Relaxed structures: I-4 ZnGa2Se4(100) on P63mc ZnO(11-20)

1 cell of ZnGa2Se4(100) on 2 of ZnO(11-20), with [010] along [1-100]; the film is strained by +1.2% and −4.3% in the plane and +2.1% along its normal. The learned potential PET-MAD placed the film on the substrate, for up to three pairs of terminations. DFT then relaxed up to 6 Å on each side of the interface, with the rest of the substrate held and the rest of the film rigid, and the same atoms of each slab alone.

The interface (14 Ga, 56 O, 28 Se and 63 Zn atoms), relaxed in r2SCAN+rVV10:
161
Lattice="0 5.5981 0 -10.4037 0 0 0 0 57.6" pbc="T T F"
O -7.161 0.98 7.254
O -1.96 0.98 7.254
O -9.762 4.628 7.257
O -4.56 4.628 7.257
Zn -5.339 0.711 7.5
Zn -0.137 0.711 7.5
Zn -7.939 4.895 7.502
Zn -2.737 4.895 7.502
Zn -7.803 1.911 8.825
Zn -2.601 1.911 8.825
Zn -5.202 3.692 8.823
Zn 0 3.692 8.823
O -9.773 1.843 8.876
O -4.571 1.843 8.876
O -7.171 3.761 8.875
O -1.97 3.761 8.875
O -7.186 0.95 10.472
Zn -5.211 0.916 10.506
O -1.984 0.95 10.472
Zn -0.009 0.916 10.506
O -9.786 4.651 10.473
Zn -7.811 4.683 10.508
O -4.584 4.651 10.473
Zn -2.61 4.683 10.508
O -9.776 1.866 12.095
Zn -7.801 1.866 12.095
O -4.574 1.866 12.095
Zn -2.599 1.866 12.095
Zn -10.402 3.732 12.095
O -7.175 3.732 12.095
Zn -5.2 3.732 12.095
O -1.974 3.732 12.095
Zn -10.402 0.933 13.711
O -7.175 0.933 13.711
Zn -5.2 0.933 13.711
O -1.974 0.933 13.711
O -9.776 4.665 13.711
Zn -7.801 4.665 13.711
O -4.574 4.665 13.711
Zn -2.599 4.665 13.711
O -9.776 1.866 15.327
Zn -7.801 1.866 15.327
O -4.574 1.866 15.327
Zn -2.599 1.866 15.327
Zn -10.402 3.732 15.327
O -7.175 3.732 15.327
Zn -5.2 3.732 15.327
O -1.974 3.732 15.327
Zn -10.402 0.933 16.943
O -7.175 0.933 16.943
Zn -5.2 0.933 16.943
O -1.974 0.933 16.943
O -9.776 4.665 16.943
Zn -7.801 4.665 16.943
O -4.574 4.665 16.943
Zn -2.599 4.665 16.943
O -9.776 1.866 18.559
Zn -7.801 1.866 18.559
O -4.574 1.866 18.559
Zn -2.599 1.866 18.559
Zn -10.402 3.732 18.559
O -7.175 3.732 18.559
Zn -5.2 3.732 18.559
O -1.974 3.732 18.559
Zn -10.402 0.933 20.175
O -7.175 0.933 20.175
Zn -5.2 0.933 20.175
O -1.974 0.933 20.175
O -9.776 4.665 20.175
Zn -7.801 4.665 20.175
O -4.574 4.665 20.175
Zn -2.599 4.665 20.175
O -9.776 1.866 21.791
Zn -7.801 1.866 21.791
O -4.574 1.866 21.791
Zn -2.599 1.866 21.791
Zn -10.402 3.732 21.791
O -7.175 3.732 21.791
Zn -5.2 3.732 21.791
O -1.974 3.732 21.791
O -7.163 0.926 23.39
Zn -5.186 0.924 23.404
O -1.972 0.939 23.409
Zn -0.002 0.938 23.41
O -9.767 4.675 23.393
Zn -7.793 4.664 23.41
O -4.565 4.659 23.396
Zn -2.591 4.669 23.411
O -4.563 1.847 25.012
O -9.77 1.862 25.026
Zn -7.796 1.871 24.977
Zn -2.589 1.877 25.034
Zn -10.392 3.729 24.986
O -7.174 3.736 25.025
Zn -5.198 3.703 24.987
O -1.958 3.743 25.02
O -7.144 0.938 26.599
O -4.565 4.627 26.607
O -9.743 4.669 26.615
Zn -5.162 0.89 26.654
O -1.963 0.946 26.652
Zn 0 0.912 26.666
Zn -7.768 4.69 26.679
Zn -2.598 4.683 26.662
Zn -7.886 2.082 27.953
Zn -0.138 3.551 27.967
Zn -5.275 3.543 28.051
O -4.547 1.792 28.224
O -9.722 1.876 28.223
Zn -2.654 1.931 28.236
O -1.967 3.738 28.219
O -7.133 3.764 28.259
Se -1.249 0.879 30.157
Se -4.033 3.805 30.361
Ga -2.81 5.433 31.553
Zn -0.689 2.298 31.931
Ga -5.143 2.885 32.137
Se -9.3 1.079 33.118
Se -6.984 4.027 33.07
Se -4.103 1.117 33.236
Se -1.723 3.982 33.253
Ga -8.132 2.546 34.602
Zn -5.566 5.34 34.628
Ga -0.264 5.327 34.593
Se -1.68 1.195 35.906
Se -4.113 3.854 35.942
Se -6.927 1.111 36.102
Se -9.286 4.039 36.078
Ga -5.501 2.548 37.408
Zn -0.294 2.543 37.414
Ga -2.898 5.348 37.4
Se -6.895 4.004 38.733
Se -9.298 1.054 38.77
Se -4.106 1.226 38.862
Se -1.697 3.902 38.899
Ga -8.1 2.549 40.224
Zn -5.496 5.342 40.237
Ga -0.299 5.347 40.231
Se -1.693 1.205 41.556
Se -4.096 3.853 41.593
Se -6.899 1.103 41.722
Se -9.308 4.024 41.686
Ga -2.898 5.348 43.047
Ga -5.501 2.548 43.055
Zn -0.294 2.543 43.06
Se -9.298 1.054 44.416
Se -6.895 4.004 44.379
Se -4.109 1.23 44.511
Se -1.683 3.906 44.547
Ga -8.109 2.559 45.861
Zn -5.522 5.335 45.874
Ga -0.29 5.366 45.894
Se -1.736 1.114 47.256
Se -9.281 4.035 47.343
Se -4.057 3.985 47.285
Se -6.931 1.099 47.388
Ga -5.086 2.213 48.393
Zn -0.698 2.882 48.474
Ga -2.817 5.324 49.013
Se -4.304 1.127 50.249
Se -1.448 4.01 50.343

The strained slab of I-4 ZnGa2Se4(100) alone (14 Ga, 28 Se and 7 Zn atoms), relaxed in r2SCAN+rVV10:
49
Lattice="0 5.5981 0 -10.4037 0 0 0 0 33.6" pbc="T T F"
Se -1.448 1.083 6.693
Se -4.3 3.968 6.796
Ga -2.817 5.373 8.016
Zn -0.719 2.216 8.572
Ga -5.071 2.885 8.659
Se -6.929 3.993 9.646
Se -9.288 1.054 9.69
Se -4.066 1.1 9.753
Se -1.75 3.986 9.787
Ga -0.286 5.316 11.145
Ga -8.109 2.532 11.167
Zn -5.538 5.361 11.178
Se -1.68 1.192 12.472
Se -4.107 3.853 12.507
Se -9.297 4.025 12.62
Se -6.915 1.094 12.672
Ga -5.496 2.542 13.972
Zn -0.289 2.537 13.977
Ga -2.893 5.342 13.964
Se -9.293 1.048 15.333
Se -6.89 3.998 15.296
Se -4.101 1.22 15.426
Se -1.692 3.896 15.462
Ga -8.094 2.543 16.787
Zn -5.491 5.336 16.8
Ga -0.294 5.341 16.795
Se -1.688 1.2 18.12
Se -4.091 3.847 18.156
Se -9.303 4.019 18.249
Se -6.894 1.097 18.286
Ga -5.496 2.542 19.618
Zn -0.289 2.537 19.624
Ga -2.893 5.342 19.61
Se -6.89 3.998 20.943
Se -9.293 1.048 20.98
Se -4.104 1.224 21.074
Se -1.678 3.9 21.11
Ga -8.104 2.553 22.425
Zn -5.517 5.329 22.437
Ga -0.285 5.36 22.457
Se -1.731 1.109 23.82
Se -4.052 3.979 23.848
Se -9.276 4.029 23.906
Se -6.926 1.093 23.951
Ga -5.081 2.207 24.956
Zn -0.693 2.876 25.038
Ga -2.812 5.318 25.577
Se -4.299 1.121 26.813
Se -1.442 4.004 26.906
